Relaxed crystal structures

PtTe (P63/mmc), relaxed in PBEsol:
{"group": "P6_3/mmc", "cell": {"a": 4.225, "c": 5.536}, "sites": [["Pt", "2a", 0, 0, 0], ["Te", "2c", "1/3", "2/3", 0.25]]}

PtTe3 (R-3m), relaxed in r2SCAN+rVV10:
{"group": "R-3m", "cell": {"a": 4.012, "c": 22.156}, "sites": [["Pt", "3a", 0, 0, 0], ["Te", "3b", 0, 0, 0.5], ["Te", "6c", 0, 0, 0.2692]]}

PtTe3 (C2/m), relaxed in r2SCAN+rVV10:
{"group": "C2/m", "cell": {"a": 7.021, "b": 4.057, "c": 8.191, "beta": 116.08}, "sites": [["Pt", "2a", 0, 0, 0], ["Te", "2c", 0, 0, 0.5], ["Te", "4i", 0.4207, 0, 0.1899]]}

PtTe4 (R-3m), relaxed in r2SCAN+rVV10:
{"group": "R-3m", "cell": {"a": 4.132, "c": 27.155}, "sites": [["Pt", "3a", 0, 0, 0], ["Te", "6c", 0, 0, 0.2028], ["Te", "6c", 0, 0, 0.3839]]}

PtTe3 (Ia-3d), relaxed in r2SCAN+rVV10:
{"group": "Ia-3d", "cell": {"a": 11.799}, "sites": [["Pt", "16b", 0.125, 0.125, 0.125], ["Te", "48g", 0.125, 0.3961, 0.8539]]}

PtTe5 (C2/m), relaxed in r2SCAN+rVV10:
{"group": "C2/m", "cell": {"a": 14.172, "b": 4.064, "c": 7.84, "beta": 130.07}, "sites": [["Pt", "2a", 0, 0, 0], ["Te", "4i", 0.3743, 0, 0.0034], ["Te", "4i", 0.1611, 0, 0.4634], ["Te", "2d", 0, 0.5, 0.5]]}
